Relaxed crystal structures

Sc2NbN (Immm), relaxed in r2SCAN:
{"group": "Immm", "cell": {"a": 3.229, "b": 4.258, "c": 9.893}, "sites": [["Sc", "4i", 0, 0, 0.3468], ["Nb", "2a", 0, 0, 0], ["N", "2d", 0.5, 0, 0.5]]}

Y2TiN (Immm), no spin, relaxed in r2SCAN:
{"group": "Immm", "cell": {"a": 3.547, "b": 4.057, "c": 11.703}, "sites": [["Y", "4i", 0, 0, 0.3596], ["Ti", "2a", 0, 0, 0], ["N", "2d", 0.5, 0, 0.5]]}
